Relaxed structures from a DFT study of one H2O molecule in fluorosilicate glass (SiOF) with 7% F (modelled as Si36F8O68)

They can include metastable forms, forms that only their symmetry keeps from distorting, and reference structures, such as a clean host or a free molecule. Many lattices were held, and may come from another functional. Learned potentials proposed many of the starting structures, and made any amorphous part.

A cell of the film with one added H2O (8 F, 2 H, 69 O and 36 Si atoms), relaxed in r2SCAN+rVV10:
115
Lattice="11.8931 -0.1358 -0.2051 -0.1372 11.8298 0.1637 -0.206 0.1629 12.0272" pbc="T T T"
F 10.09 0.395 0.043
O 5.873 3.305 0.034
O 11.078 3.766 0.212
F 3.337 0.013 0.626
Si 0.632 3.235 0.674
O 0.478 1.634 0.824
O 7.174 7.995 0.837
O 6.117 5.604 1.294
O 2.312 7.01 1.326
Si 5.585 4.079 1.422
O 3.993 4.041 1.759
O 1.305 3.901 1.963
Si 6.585 7 1.955
Si 3.359 11.461 2.315
O 4.251 10.12 2.41
O 6.406 3.337 2.597
O 5.28 7.688 2.602
F 9.879 2.134 2.811
Si 2.699 4.095 2.75
O 4.209 0.882 2.888
Si 2.074 6.966 2.92
O 1.909 11.185 2.933
O 11.634 0.32 3.086
O 7.717 6.748 3.087
O 0.503 7.156 3.241
Si 4.381 8.794 3.335
O 11.72 9.558 3.336
O 2.628 5.544 3.467
O 2.918 8.167 3.619
O 2.76 2.896 3.833
Si 0.59 11.075 3.844
Si 10.548 1.188 3.884
Si 11.572 8.073 3.948
O 10.02 7.657 4.008
Si 3.849 1.76 4.213
Si 6.543 3.032 4.166
O 7.622 1.883 4.433
Si 8.477 7.388 4.369
O 9.48 0.174 4.574
O 5.076 9.188 4.741
O 5.143 2.525 4.768
O 7.73 8.761 4.765
O 6.99 4.364 4.945
O 6.798 11.175 4.866
O 11.223 2.105 5.007
Si 7.99 0.491 5.127
O 3.318 0.764 5.341
Si 6.508 9.652 5.302
O 0.967 11.213 5.419
O 0.387 8.229 5.598
F 9.479 4.072 5.69
O 8.39 6.407 5.658
Si 8.129 4.851 5.968
Si 2.054 0.288 6.218
O 0.597 4.116 6.514
Si 0.059 2.59 6.598
O 7.946 0.615 6.732
O 1.304 1.586 6.788
F 6.437 9.546 6.879
Si 0.238 8.107 7.186
O 10.737 8.697 7.4
O 7.716 4.494 7.474
O 2.694 5.444 7.5
O 0.246 6.539 7.537
Si 1.087 5.171 7.62
O 2.473 11.238 7.591
O 10.967 2.296 7.657
F 11.287 11.187 7.775
O 1.459 8.818 7.971
Si 8.218 0.024 8.202
O 5.194 4.713 8.17
O 8.877 10.433 8.241
Si 10.407 9.965 8.332
Si 3.866 5.499 8.624
Si 2.301 10.043 8.631
Si 6.703 4.568 8.727
F 9.409 6.744 8.72
O 4.282 7.019 8.918
O 9.105 1.081 9.03
Si 10.393 2.046 9.127
O 0.824 4.533 9.092
O 3.765 9.533 9.054
O 6.718 11.645 9.2
O 7.127 5.872 9.607
O 6.818 3.258 9.659
O 9.955 3.45 9.802
Si 4.243 8.269 9.929
O 10.874 9.701 9.852
O 4.024 1.906 10.026
O 3.268 4.852 10.005
Si 8.519 6.593 10.019
O 1.522 10.531 9.965
O 11.439 1.293 10.126
Si 1.697 4.808 10.421
H 3.791 2.697 10.531
H 3.701 1.163 10.557
O 8.252 8.064 10.605
O 5.685 8.511 10.563
Si 6.417 11.619 10.789
Si 0.328 10.054 10.94
F 4.884 11.277 11.006
O 9.324 5.675 11.071
O 1.247 6.224 11.057
O 3.201 7.994 11.137
Si 6.888 2.803 11.218
O 6.872 1.194 11.335
Si 9.607 4.09 11.254
Si 7.033 8.794 11.386
O 1.447 3.625 11.464
O 7.252 10.398 11.468
Si 11.402 0.675 11.627
O 0.711 8.695 11.712
O 8.286 3.363 11.842
Si 1.819 7.529 11.816
O 0.046 11.188 12.05

A cell of the film with one added H2O (8 F, 2 H, 69 O and 36 Si atoms), relaxed in r2SCAN+rVV10:
115
Lattice="11.8931 -0.1358 -0.2051 -0.1372 11.8298 0.1637 -0.206 0.1629 12.0272" pbc="T T T"
O 5.888 3.308 0.04
F 10.091 0.384 0.052
O 11.098 3.768 0.204
F 3.387 0.014 0.631
Si 0.651 3.222 0.654
O 0.476 1.627 0.826
O 7.145 8.035 0.873
O 6.126 5.618 1.276
O 2.261 7.027 1.326
Si 5.591 4.096 1.416
O 3.999 4.062 1.758
O 1.309 3.902 1.948
Si 6.544 7.017 1.966
Si 3.394 11.487 2.321
O 4.256 10.131 2.458
O 6.408 3.364 2.599
O 5.188 7.662 2.558
Si 2.703 4.1 2.741
F 9.882 2.123 2.845
H 10.788 5.333 2.802
O 4.254 0.904 2.893
H 9.93 4.056 2.852
Si 2.046 6.968 2.92
O 1.933 11.254 2.931
O 9.899 5.011 3.006
O 11.612 0.289 3.075
O 7.621 6.804 3.144
O 0.463 7.115 3.25
Si 4.352 8.779 3.346
O 2.61 5.548 3.461
O -0.093 9.681 3.502
O 2.869 8.18 3.624
O 2.76 2.897 3.822
Si 0.617 11.082 3.829
Si 10.557 1.154 3.91
Si 11.557 8.085 3.934
O 9.99 7.758 3.959
Si 3.865 1.779 4.211
Si 6.555 3.02 4.157
O 7.575 1.803 4.356
Si 8.492 7.35 4.389
O 9.48 0.16 4.601
O 5.082 9.113 4.749
O 5.14 2.57 4.777
O 7.733 8.672 4.94
O 6.813 11.095 4.873
O 11.266 2.074 5.005
O 7.075 4.304 4.961
Si 7.967 0.451 5.112
O 3.343 0.77 5.335
Si 6.493 9.59 5.358
O 0.978 11.23 5.407
O 8.54 6.319 5.638
O 0.36 8.225 5.587
F 9.515 3.912 5.819
Si 8.211 4.79 5.984
Si 2.075 0.293 6.208
O 0.614 4.121 6.5
Si 0.09 2.592 6.598
O 7.905 0.636 6.713
O 1.347 1.6 6.789
F 6.336 9.567 6.933
Si 0.234 8.107 7.178
O 10.741 8.703 7.401
O 7.737 4.52 7.495
O 2.704 5.465 7.484
O 0.247 6.54 7.537
Si 1.1 5.178 7.61
O 2.485 11.241 7.584
O 11.013 2.286 7.662
F 11.289 11.193 7.756
O 1.47 8.818 7.938
O 5.207 4.745 8.148
Si 8.216 0.044 8.176
O 8.87 10.453 8.195
Si 10.398 9.979 8.314
Si 3.875 5.519 8.613
Si 2.293 10.043 8.621
Si 6.708 4.592 8.729
F 9.37 6.812 8.716
O 4.285 7.037 8.921
O 9.111 1.101 8.995
Si 10.41 2.047 9.12
O 0.849 4.524 9.077
O 3.752 9.543 9.068
O 6.729 11.665 9.194
O 7.128 5.877 9.638
O 6.782 3.269 9.657
O 9.978 3.456 9.791
O 10.835 9.729 9.845
Si 4.229 8.279 9.941
O 1.485 10.524 9.938
O 3.288 4.847 9.98
Si 8.514 6.621 10.032
O 11.432 1.279 10.13
Si 1.726 4.786 10.41
O 8.232 8.077 10.646
O 5.664 8.528 10.588
Si 6.415 11.646 10.781
Si 0.302 10.047 10.923
F 4.866 11.381 10.946
O 9.368 5.699 11.043
O 1.26 6.193 11.06
O 3.182 7.994 11.141
Si 6.91 2.835 11.221
Si 9.638 4.115 11.236
O 6.885 1.225 11.316
O 1.457 3.598 11.441
Si 7.009 8.813 11.415
O 7.22 10.42 11.48
Si 11.402 0.662 11.631
O 0.673 8.669 11.664
O 8.309 3.399 11.825
Si 1.796 7.52 11.805
O 0.042 11.172 12.051

A cell of the film with one added H2O (8 F, 2 H, 69 O and 36 Si atoms), relaxed in r2SCAN+rVV10:
115
Lattice="11.8931 -0.1358 -0.2051 -0.1372 11.8298 0.1637 -0.206 0.1629 12.0272" pbc="T T T"
F 10.039 0.427 -0.041
O 5.854 3.257 0.037
O 11.081 3.776 0.172
Si 0.618 3.213 0.649
O 0.438 1.614 0.782
O 7.045 7.996 0.846
F 3.159 11.639 0.812
O 6.037 5.573 1.237
O 2.348 7.021 1.32
Si 5.537 4.043 1.41
O 3.949 3.985 1.76
Si 6.535 6.937 1.948
O 1.265 3.839 1.97
Si 3.337 11.337 2.347
O 4.278 10.038 2.505
O 6.365 3.333 2.6
O 5.261 7.579 2.694
F 9.88 2.101 2.76
Si 2.659 4.049 2.751
O 4.139 0.813 2.875
Si 2.063 6.945 2.91
O 7.727 6.605 2.992
O 1.897 11.049 2.989
O 11.67 0.321 3.074
O 0.483 7.162 3.168
Si 4.391 8.707 3.432
O 11.629 9.538 3.378
O 2.575 5.504 3.451
O 2.904 8.106 3.669
O 2.733 2.858 3.85
Si 10.573 1.198 3.854
Si 11.52 8.017 3.915
Si 0.55 11.027 3.863
O 9.983 7.571 3.957
Si 6.529 2.941 4.147
Si 3.813 1.705 4.193
O 7.585 1.757 4.325
Si 8.422 7.315 4.284
O 9.547 0.186 4.597
O 7.626 8.667 4.574
O 5.128 2.424 4.753
O 5.058 9.086 4.845
O 11.245 2.168 4.937
O 6.942 11.025 4.905
O 6.983 4.23 4.986
Si 8.027 0.429 5.11
O 3.29 0.704 5.346
Si 6.51 9.544 5.404
O 0.903 11.191 5.448
O 8.337 6.352 5.594
O 0.352 8.118 5.561
F 9.477 4.042 5.719
Si 8.112 4.81 5.966
Si 1.981 0.296 6.216
H 4.547 11.438 6.399
O 0.568 4.167 6.506
Si 0.035 2.641 6.552
O 7.974 0.674 6.707
O 1.289 1.638 6.739
O 5.249 10.892 6.787
F 6.795 9.018 6.882
Si 0.207 8.098 7.152
O 10.721 8.728 7.331
O 7.718 4.515 7.493
O 2.672 5.472 7.486
O 10.947 2.302 7.606
Si 1.069 5.192 7.636
O 0.217 6.557 7.611
H 4.884 10.489 7.592
O 2.406 11.296 7.629
F 11.316 11.187 7.814
O 1.44 8.842 7.895
O 5.185 4.765 8.132
Si 8.223 0.061 8.171
O 8.884 10.473 8.204
Si 10.396 9.964 8.305
Si 3.851 5.53 8.604
Si 2.237 10.05 8.619
Si 6.681 4.597 8.723
F 9.325 6.858 8.693
O 4.248 7.056 8.896
O 9.092 1.119 9.015
O 3.738 9.57 8.993
Si 10.39 2.068 9.087
O 0.839 4.513 9.095
O 6.741 11.646 9.191
O 6.738 3.271 9.645
O 7.106 5.88 9.633
O 9.962 3.477 9.759
O 10.834 9.63 9.821
Si 4.2 8.305 9.903
O 3.281 4.86 9.979
Si 8.488 6.638 10.016
O 1.473 10.467 9.973
O 11.438 1.302 10.075
Si 1.721 4.791 10.424
O 5.637 8.568 10.532
O 8.195 8.081 10.654
Si 6.415 11.647 10.777
Si 0.264 10.005 10.94
F 4.855 11.412 10.91
O 9.361 5.718 11.012
O 1.266 6.208 11.063
O 3.139 8.059 11.093
Si 6.891 2.833 11.207
Si 9.622 4.131 11.206
O 6.899 1.223 11.302
Si 6.962 8.81 11.41
O 1.458 3.612 11.465
O 7.182 10.414 11.504
Si 11.362 0.673 11.571
O 0.65 8.661 11.736
O 8.283 3.433 11.792
Si 1.8 7.53 11.818
O -0.039 11.166 12.013

A cell of the film with one added H2O (8 F, 2 H, 69 O and 36 Si atoms), relaxed in r2SCAN+rVV10:
115
Lattice="11.8931 -0.1358 -0.2051 -0.1372 11.8298 0.1637 -0.206 0.1629 12.0272" pbc="T T T"
F 10.03 0.48 0.015
O 5.904 3.283 0.034
O 11.119 3.835 0.211
F 3.206 0.065 0.71
Si 0.654 3.25 0.681
O 7.347 7.918 0.74
O 0.434 1.658 0.82
O 6.3 5.53 1.32
O 2.352 7.031 1.338
Si 5.639 4.053 1.425
O 4.047 4.092 1.758
Si 6.676 6.995 1.875
O 1.356 3.868 1.982
O 5.266 7.674 2.271
O 4.263 10.126 2.321
Si 3.331 11.445 2.36
O 6.399 3.252 2.602
F 9.924 2.112 2.758
Si 2.756 4.09 2.755
Si 2.159 6.974 2.933
O 4.208 0.827 2.966
O 11.724 0.361 3.143
O 7.701 6.917 3.128
O 1.94 11.077 3.065
Si 4.502 8.767 3.155
O 0.612 7.231 3.292
O 2.664 5.537 3.476
O 11.673 9.585 3.493
O 3.083 8.128 3.629
Si 10.603 1.237 3.884
O 2.857 2.912 3.857
Si 11.635 8.067 4.038
Si 0.607 11.079 3.963
O 10.121 7.518 4.069
Si 6.573 3.021 4.178
Si 3.888 1.736 4.278
Si 8.552 7.436 4.408
O 5.414 9.058 4.447
O 7.728 1.954 4.467
O 9.558 0.218 4.604
O 5.219 2.447 4.824
O 8.032 8.903 4.845
O 6.876 11.236 4.788
O 6.969 4.404 4.901
O 11.22 2.227 4.978
Si 8.06 0.537 5.125
Si 6.679 9.693 5.184
O 3.33 0.79 5.435
O 0.955 11.255 5.538
H 3.041 8.74 5.627
F 9.46 4.159 5.674
O 8.309 6.46 5.681
O 0.473 8.213 5.683
Si 8.086 4.892 5.953
O 3.3 9.444 6.238
Si 2.045 0.357 6.309
O 0.547 4.232 6.533
Si 0.045 2.692 6.581
H 4.17 9.197 6.579
O 7.947 0.609 6.727
O 1.312 1.721 6.749
F 6.37 9.572 6.74
Si 0.223 8.167 7.272
O 7.667 4.484 7.447
O 10.688 8.752 7.372
O 2.676 5.521 7.515
O 10.957 2.337 7.637
Si 1.071 5.239 7.668
O 0.232 6.61 7.673
F 11.258 11.239 7.822
O 2.356 11.449 7.813
O 1.345 8.932 8.135
Si 8.217 0.063 8.213
O 5.168 4.758 8.174
O 8.863 10.466 8.292
Si 10.396 9.995 8.354
Si 3.857 5.575 8.634
F 9.399 6.695 8.63
Si 6.678 4.574 8.718
Si 2.265 10.141 8.721
O 4.294 7.099 8.891
O 9.088 1.149 9.017
Si 10.401 2.083 9.114
O 0.852 4.537 9.117
O 3.748 9.611 9.085
O 6.71 11.688 9.205
O 6.776 3.254 9.647
O 7.139 5.859 9.602
O 9.995 3.496 9.795
Si 4.216 8.326 9.938
O 10.887 9.685 9.855
O 3.279 4.939 10.02
Si 8.535 6.608 9.95
O 11.426 1.299 10.113
O 1.542 10.566 10.115
O 8.241 8.11 10.442
Si 1.718 4.826 10.451
O 5.652 8.542 10.605
Si 6.438 11.649 10.802
O 9.366 5.743 11.032
Si 0.301 10.061 11.002
F 4.895 11.395 11.032
O 1.224 6.225 11.104
O 3.153 8.017 11.112
Si 6.938 2.833 11.214
Si 9.658 4.159 11.238
O 6.941 1.223 11.328
Si 7.065 8.797 11.324
O 1.475 3.629 11.477
O 7.26 10.404 11.453
Si 11.355 0.702 11.624
O 8.322 3.44 11.81
Si 1.797 7.544 11.836
O 0.67 8.697 11.78
O -0.067 11.189 12.097

A cell of the film with one added H2O (8 F, 2 H, 69 O and 36 Si atoms), relaxed in r2SCAN+rVV10:
115
Lattice="12.0532 0.0236 -0.2607 0.0233 12.0602 -0.1696 -0.2632 -0.1715 11.6149" pbc="T T T"
O 5.736 3.65 -0.149
Si 4.095 11.321 -0.072
O 10.824 2.615 0.087
O 3.211 7.356 0.082
O 8.932 0.817 0.427
O 10.994 8.566 0.475
O 5.589 11.094 0.523
O 7.069 7.209 0.657
O 3.526 2.623 0.944
H 1.645 9.543 1.008
Si 4.727 3.715 1.098
O 3.149 0.055 1.162
Si 9.846 1.915 1.185
O 4.117 5.18 1.219
Si 3.369 6.58 1.486
Si 2.953 1.465 1.925
O 8.815 2.949 1.87
O 1.503 9.347 1.945
Si 10.659 8.433 2.045
Si 6.084 11.248 2.046
O 1.895 6.357 2.074
Si 7.842 7.016 2.064
O 8.325 5.48 2.155
O 9.114 7.982 2.196
F 7.443 10.471 2.216
O 10.81 1.26 2.285
O 1.398 1.657 2.252
O 5.556 3.299 2.441
H 2.114 9.927 2.423
O 6.283 0.737 2.604
O 4.279 7.368 2.576
O 11.588 7.283 2.704
O 10.832 9.884 2.732
Si 8.868 4.184 2.909
O 4.921 10.592 2.945
Si 0.193 1.333 3.277
O 3.854 1.499 3.296
Si 5.427 1.93 3.307
O 6.813 7.29 3.277
O 10.396 4.368 3.37
Si 0.958 6.606 3.357
O 0.439 11.925 3.743
Si 5.305 7.32 3.83
Si 11.491 10.739 3.924
O 0.773 5.126 3.995
O 7.983 3.868 4.23
Si 11.717 4.104 4.245
O 2.77 9.881 4.327
O 0.141 2.541 4.36
Si 4.374 10.079 4.361
O 1.682 7.509 4.49
O 5.072 8.665 4.706
O 6.054 2.165 4.778
O 5.035 6.078 4.846
O 10.29 11.425 4.756
O 8.625 1.425 5.003
O 0.281 9.714 5.127
Si 7.558 2.63 5.159
Si 1.704 8.971 5.17
F 7.455 10.136 5.506
O 4.693 11.184 5.48
O 11.441 4.433 5.811
Si 9.624 0.484 5.859
F 11.305 7.034 5.97
Si 4.756 5.882 6.429
F 10.745 1.395 6.502
F 7.562 3.065 6.676
O 3.64 4.706 6.651
Si 11.804 5.723 6.71
O 2.148 8.854 6.718
O 8.854 11.829 6.893
Si 7.679 10.733 6.96
O 4.173 7.225 7.096
Si 4.785 11.197 7.086
O 6.108 5.498 7.207
O 1.34 5.872 7.21
O 6.336 11.481 7.454
Si 2.455 4.831 7.74
Si 3.389 8.493 7.686
O 4.388 9.767 7.723
O 3.801 0.305 7.802
O 8.079 9.512 7.932
O 1.689 3.454 8.085
O 11.093 5.594 8.131
O 8.463 5.617 8.283
Si 6.904 5.313 8.594
F 3.122 5.355 9.085
Si 9.833 5.524 9.122
O 6.687 3.824 9.177
O 2.905 8.176 9.192
Si 3.606 0.978 9.254
O 4.512 2.313 9.33
O 11.708 2.409 9.254
Si 1.219 2.707 9.443
O 2.058 1.341 9.537
Si 8.452 9.691 9.505
O 9.27 1.52 9.628
O 6.436 6.357 9.732
O 10.018 9.362 9.741
O 9.826 4.129 9.908
O 8.091 11.219 9.851
Si 10.355 2.626 10.102
Si 5.879 2.771 10.076
O 9.973 6.735 10.184
F 0.166 8.039 10.28
O 4.049 -0.101 10.354
O 6.759 1.444 10.357
O 7.627 8.659 10.407
Si 8.173 0.684 10.495
Si 10.719 8.13 10.522
F 1.546 3.668 10.664
Si 3.48 8.316 10.694
O 5.087 8.317 10.698
Si 6.503 7.572 10.783
O 3.04 9.773 11.269

A cell of the film with one added H2O (8 F, 2 H, 69 O and 36 Si atoms), relaxed in r2SCAN+rVV10:
115
Lattice="12.0532 0.0236 -0.2607 0.0233 12.0602 -0.1696 -0.2632 -0.1715 11.6149" pbc="T T T"
O 5.674 3.724 -0.172
H 0.734 11.762 -0.156
Si 4.082 11.3 -0.092
O 3.186 7.33 0.06
O 10.818 2.691 0.152
O 8.916 0.873 0.468
O 11.095 8.462 0.467
O 5.57 11.089 0.521
O 7.114 7.127 0.634
O 3.518 2.574 0.901
O 3.089 0.027 1.108
Si 4.674 3.706 1.082
Si 9.854 1.947 1.228
O 3.985 5.132 1.259
Si 3.336 6.582 1.476
Si 2.928 1.431 1.889
O 8.821 2.981 1.925
Si 10.67 8.405 2.023
Si 6.07 11.249 2.04
O 1.849 6.509 2.077
Si 7.861 7.024 2.066
O 1.378 1.646 2.226
O 9.107 8.043 2.151
F 7.427 10.468 2.215
O 8.395 5.519 2.259
O 10.793 1.297 2.351
O 5.521 3.292 2.415
O 4.292 7.355 2.534
O 6.279 0.739 2.587
O 11.544 7.25 2.748
O 10.981 9.86 2.654
O 4.903 10.608 2.939
Si 8.881 4.186 2.991
Si 0.202 1.332 3.287
O 3.833 1.465 3.255
Si 5.399 1.92 3.278
O 6.813 7.336 3.251
Si 0.926 6.59 3.388
O 10.399 4.332 3.499
Si 5.303 7.33 3.8
O 0.448 11.925 3.755
O 0.801 5.082 3.947
Si 11.503 10.734 3.907
O 2.711 9.826 4.246
O 7.955 3.858 4.282
Si 11.769 4.076 4.291
Si 4.306 10.067 4.322
O 0.207 2.523 4.391
O 1.615 7.488 4.543
O 5.032 8.665 4.674
O 10.231 11.383 4.657
O 6.001 2.161 4.757
O 5.046 6.078 4.809
O 8.554 1.376 4.99
Si 7.506 2.596 5.168
Si 1.681 8.973 5.176
O 0.257 9.725 5.159
O 4.597 11.149 5.473
F 7.458 9.998 5.556
Si 9.586 0.431 5.798
O 11.58 4.434 5.859
F 11.371 7.027 6.031
F 10.728 1.339 6.408
Si 4.781 5.888 6.396
O 3.679 4.702 6.642
F 7.492 2.985 6.698
O 2.173 8.883 6.71
Si 11.893 5.725 6.771
O 8.867 11.756 6.852
Si 7.675 10.683 6.97
O 4.188 7.228 7.058
Si 4.767 11.183 7.071
O 6.147 5.525 7.161
O 1.421 5.902 7.299
O 6.331 11.471 7.39
Si 3.407 8.486 7.675
O 4.408 9.758 7.747
O 3.8 0.299 7.802
Si 2.531 4.824 7.774
O 8.064 9.52 8.02
O 1.739 3.462 8.117
O 8.513 5.548 8.209
O 11.154 5.575 8.175
Si 6.944 5.335 8.547
F 3.259 5.313 9.102
Si 9.85 5.519 9.107
O 6.657 3.876 9.171
O 2.925 8.133 9.173
Si 3.611 0.976 9.253
O 4.516 2.314 9.317
O 11.726 2.472 9.29
Si 1.245 2.721 9.473
O 2.064 1.341 9.554
Si 8.428 9.755 9.586
O 9.282 1.575 9.67
O 6.55 6.436 9.657
O 10.005 9.448 9.852
O 8.073 11.292 9.877
O 9.846 4.169 9.962
Si 5.859 2.82 10.074
O 9.909 6.795 10.107
Si 10.382 2.66 10.161
F 0.123 8.061 10.16
O 4.062 -0.105 10.347
O 6.763 1.52 10.393
Si 8.175 0.755 10.534
Si 10.714 8.135 10.501
O 7.612 8.741 10.515
H 11.262 11.069 10.501
F 1.6 3.683 10.687
Si 3.48 8.289 10.682
O 5.086 8.251 10.73
Si 6.534 7.573 10.791
O 11.599 11.823 11.007
O 3.047 9.751 11.228

A cell of the film with one added H2O (8 F, 2 H, 69 O and 36 Si atoms), relaxed in r2SCAN+rVV10:
115
Lattice="12.0532 0.0236 -0.2607 0.0233 12.0602 -0.1696 -0.2632 -0.1715 11.6149" pbc="T T T"
Si 4.083 11.273 -0.076
O 3.273 7.304 0.036
O 10.915 2.576 0.129
O 11.161 8.541 0.424
O 8.938 0.878 0.475
O 5.573 11.028 0.534
O 7.015 7.147 0.634
O 3.474 2.55 0.917
Si 4.63 3.685 1.084
O 3.124 -0.007 1.155
Si 9.88 1.958 1.227
O 3.933 5.101 1.291
Si 3.358 6.586 1.47
O 8.886 3.065 1.849
Si 2.912 1.397 1.914
O 9.09 8.099 1.93
O 1.857 6.602 2.036
Si 7.852 7.081 2.024
Si 10.662 8.444 1.967
Si 6.047 11.228 2.056
O 8.389 5.578 2.24
O 1.363 1.59 2.273
F 7.404 10.46 2.282
O 10.781 1.295 2.374
O 5.503 3.271 2.4
O 4.326 7.331 2.535
O 6.251 0.726 2.573
O 10.989 9.893 2.615
O 11.514 7.255 2.666
Si 8.88 4.241 2.958
O 4.871 10.609 2.958
O 6.846 7.424 3.246
Si 0.181 1.33 3.342
O 3.815 1.464 3.282
Si 5.382 1.909 3.276
Si 0.895 6.608 3.318
O 10.369 4.376 3.541
O 0.792 5.074 3.812
Si 5.335 7.345 3.8
Si 11.45 10.709 3.928
O 0.384 11.939 3.851
O 7.914 3.856 4.202
O 2.671 9.78 4.223
Si 11.775 4.128 4.265
Si 4.26 10.053 4.326
O 0.179 2.559 4.404
O 1.536 7.454 4.541
O 5.999 2.148 4.75
O 9.498 8.188 4.657
O 5.013 8.665 4.681
O 10.157 11.332 4.674
O 5.118 6.086 4.812
O 8.564 1.399 4.95
H 8.69 8.679 4.863
Si 7.505 2.61 5.125
Si 1.638 8.941 5.165
O 0.219 9.701 5.171
H 9.963 8.045 5.491
O 4.513 11.137 5.487
F 7.387 10.023 5.575
Si 9.548 0.425 5.784
O 11.66 4.555 5.823
F 11.469 7.134 6.28
F 10.715 1.298 6.397
Si 4.835 5.887 6.396
F 7.516 3.022 6.649
O 3.738 4.689 6.638
O 2.161 8.839 6.688
O 8.782 11.806 6.843
Si 7.603 10.725 6.994
Si -0.074 5.717 7.119
O 4.211 7.214 7.057
Si 4.691 11.174 7.083
O 6.202 5.539 7.168
O 1.506 5.897 7.383
O 6.251 11.495 7.401
Si 3.388 8.453 7.663
O 3.714 0.271 7.833
Si 2.616 4.793 7.797
O 4.368 9.741 7.753
O 8.011 9.55 8.017
O 1.791 3.44 8.115
O 8.57 5.5 8.237
O 11.215 5.467 8.232
Si 6.99 5.321 8.557
F 3.377 5.236 9.121
O 6.659 3.868 9.176
Si 9.897 5.5 9.154
O 2.893 8.093 9.154
Si 3.597 0.965 9.284
O 4.531 2.285 9.291
O 11.729 2.465 9.259
Si 1.25 2.734 9.475
O 2.065 1.359 9.621
Si 8.427 9.761 9.581
O 9.284 1.582 9.675
O 6.615 6.428 9.662
O 9.999 9.439 9.781
O 8.07 11.301 9.881
Si 5.847 2.818 10.076
O 9.872 4.171 10.054
O 9.962 6.802 10.109
F 0.141 8.076 10.087
Si 10.401 2.654 10.159
O 4.072 -0.098 10.383
O 6.768 1.535 10.425
Si 8.174 0.76 10.545
Si 10.749 8.175 10.466
O 7.627 8.747 10.527
Si 3.492 8.28 10.643
O 5.099 8.275 10.604
F 1.558 3.731 10.673
Si 6.534 7.587 10.771
O 3.054 9.731 11.207
O 5.351 3.547 11.428

A cell of the film with one added H2O (8 F, 2 H, 69 O and 36 Si atoms), relaxed in r2SCAN+rVV10:
115
Lattice="12.0532 0.0236 -0.2607 0.0233 12.0602 -0.1696 -0.2632 -0.1715 11.6149" pbc="T T T"
O 5.652 3.733 -0.16
Si 4.085 11.28 -0.067
O 3.23 7.304 0.037
O 10.87 2.62 0.115
O 8.944 0.866 0.453
O 11.065 8.481 0.463
O 5.585 11.063 0.526
O 7.088 7.174 0.649
O 3.511 2.554 0.911
Si 4.653 3.699 1.098
O 3.13 0.005 1.163
Si 9.863 1.96 1.215
O 3.944 5.112 1.286
Si 3.326 6.58 1.468
Si 2.927 1.415 1.91
O 8.841 3.024 1.863
O 1.821 6.556 2.029
Si 10.655 8.424 2.02
Si 6.077 11.25 2.044
Si 7.844 7.046 2.078
O 1.375 1.629 2.238
O 8.36 5.531 2.219
O 9.094 8.061 2.172
F 7.45 10.501 2.232
O 10.796 1.298 2.339
O 5.506 3.294 2.429
O 4.267 7.341 2.548
O 6.26 0.747 2.581
O 10.972 9.883 2.645
O 11.533 7.277 2.75
Si 8.884 4.217 2.96
O 4.925 10.597 2.952
Si 0.196 1.345 3.303
O 3.819 1.475 3.285
Si 5.386 1.922 3.291
O 6.787 7.372 3.25
O 10.411 4.33 3.438
Si 0.92 6.611 3.357
Si 5.283 7.333 3.808
O 0.426 11.944 3.788
O 0.809 5.094 3.891
Si 11.494 10.735 3.913
O 7.95 3.82 4.223
O 2.699 9.845 4.233
Si 11.768 4.111 4.258
Si 4.295 10.072 4.325
O 0.199 2.549 4.389
O 1.629 7.49 4.515
O 4.994 8.659 4.692
O 10.215 11.355 4.676
O 6.001 2.148 4.768
O 5.061 6.077 4.823
O 8.554 1.358 4.983
Si 7.514 2.584 5.143
O 0.251 9.712 5.149
O 8.943 6.267 5.233
Si 1.681 8.971 5.159
H 9.044 7.202 5.455
O 4.582 11.154 5.477
F 7.462 9.989 5.56
Si 9.581 0.419 5.803
O 11.597 4.498 5.818
H 8.217 5.95 5.79
F 11.489 7.131 6.086
F 10.726 1.328 6.404
Si 4.796 5.887 6.409
F 7.525 3.021 6.663
O 3.714 4.688 6.668
O 2.183 8.874 6.69
O 8.855 11.759 6.862
Si -0.138 5.738 7.023
Si 7.663 10.686 6.974
O 4.195 7.217 7.079
Si 4.756 11.181 7.074
O 6.188 5.554 7.159
O 1.448 5.886 7.314
O 6.32 11.476 7.385
Si 3.403 8.482 7.672
O 4.407 9.752 7.743
O 3.79 0.288 7.821
Si 2.551 4.807 7.788
O 8.048 9.516 8.015
O 1.755 3.441 8.114
O 8.514 5.525 8.235
O 11.151 5.582 8.151
Si 6.943 5.333 8.573
F 3.272 5.286 9.123
Si 9.868 5.531 9.11
O 6.624 3.873 9.172
O 2.907 8.141 9.167
Si 3.601 0.957 9.276
O 4.501 2.299 9.339
O 11.721 2.437 9.259
Si 1.241 2.704 9.463
O 2.053 1.323 9.567
Si 8.432 9.763 9.58
O 9.265 1.594 9.656
O 6.565 6.434 9.682
O 10.002 9.452 9.824
O 8.064 11.303 9.857
O 9.886 4.185 9.981
Si 10.385 2.664 10.136
Si 5.837 2.82 10.093
O 9.921 6.809 10.099
F 0.132 8.063 10.174
O 4.053 -0.118 10.371
O 6.758 1.532 10.418
Si 8.168 0.76 10.527
Si 10.717 8.162 10.493
O 7.616 8.756 10.518
F 1.565 3.67 10.682
Si 3.483 8.29 10.67
O 5.09 8.273 10.677
Si 6.534 7.596 10.794
O 3.05 9.733 11.252
